Relaxed point defects in W31N48 (P-31m)

Each is one defect in a periodic cell, named by the atoms that it adds and removes. Nearby atoms may have rearranged, and its site needn't be the most stable one. Unless it was free, the lattice is the bulk crystal's, which may come from another functional.

One interstitial H atom (HN48W31), relaxed in r2SCAN with the lattice free:
80
Lattice="4.9955 8.6524 -0.0023 4.9964 -8.653 0.0012 0.0012 0.0021 -10.0303" pbc="T T T"
W 4.992 -0.014 -10.005
W 2.495 4.319 -10.018
W 7.486 4.314 -10.006
H 0.778 1.345 -9.723
N 5.876 -4.35 -8.767
N 3.302 -2.959 -8.763
N 5.784 -1.414 -8.767
N 3.378 -0.022 -8.783
N 5.781 1.378 -8.764
N 3.289 2.913 -8.768
N 8.286 2.913 -8.784
N 5.878 4.3 -8.769
N 3.293 5.701 -8.793
N 8.325 -0.007 -8.66
N 0.807 1.396 -8.707
N 5.826 7.205 -8.661
W 4.136 7.162 -7.551
W 4.214 -4.347 -7.499
W 6.626 -2.863 -7.507
W 4.128 -1.513 -7.499
W 1.704 -0.04 -7.528
W 6.719 -0.02 -7.497
W 4.122 1.474 -7.5
W 9.108 1.454 -7.53
W 1.639 2.836 -7.481
W 6.62 2.817 -7.5
W 4.201 4.306 -7.508
W 6.617 5.807 -7.498
N 0.787 1.361 -6.283
N 3.296 5.706 -6.255
N 5.874 -4.333 -6.224
N 3.301 -2.954 -6.231
N 5.791 -1.422 -6.23
N 3.377 -0.02 -6.241
N 8.38 -0.025 -6.218
N 5.785 1.38 -6.232
N 3.305 2.919 -6.225
N 8.288 2.913 -6.242
N 5.867 4.303 -6.231
N 5.783 7.243 -6.219
W 4.993 -0.025 -5.003
W 2.491 4.313 -4.99
W 7.476 4.31 -5.004
W 4.975 8.614 -4.977
N 4.099 -4.33 -3.761
N 6.678 -2.945 -3.759
N 4.191 -1.415 -3.762
N 1.602 -0.016 -3.786
N 4.195 1.383 -3.762
N 9.18 1.377 -3.787
N 1.685 2.916 -3.762
N 6.673 2.92 -3.763
N 4.105 4.309 -3.76
N 4.183 7.243 -3.78
N 6.603 -0.014 -3.743
N 6.68 5.709 -3.744
W 5.763 -4.34 -2.497
W 3.354 -2.848 -2.491
W 5.85 -1.506 -2.491
W 3.26 -0.011 -2.501
W 8.281 -0.012 -2.454
W 0.848 1.466 -2.484
W 5.85 1.479 -2.492
W 3.354 2.819 -2.498
W 8.354 2.816 -2.502
W 5.765 4.312 -2.492
W 3.355 5.809 -2.493
W 5.843 7.163 -2.455
N 4.174 -7.226 -1.339
N 1.649 0 -1.341
N 4.164 7.21 -1.344
N 4.095 -4.334 -1.23
N 6.678 -2.955 -1.225
N 4.192 -1.405 -1.231
N 6.597 -0.013 -1.209
N 4.193 1.377 -1.231
N 1.685 2.916 -1.223
N 6.681 2.926 -1.232
N 4.096 4.304 -1.226
N 6.684 5.705 -1.21
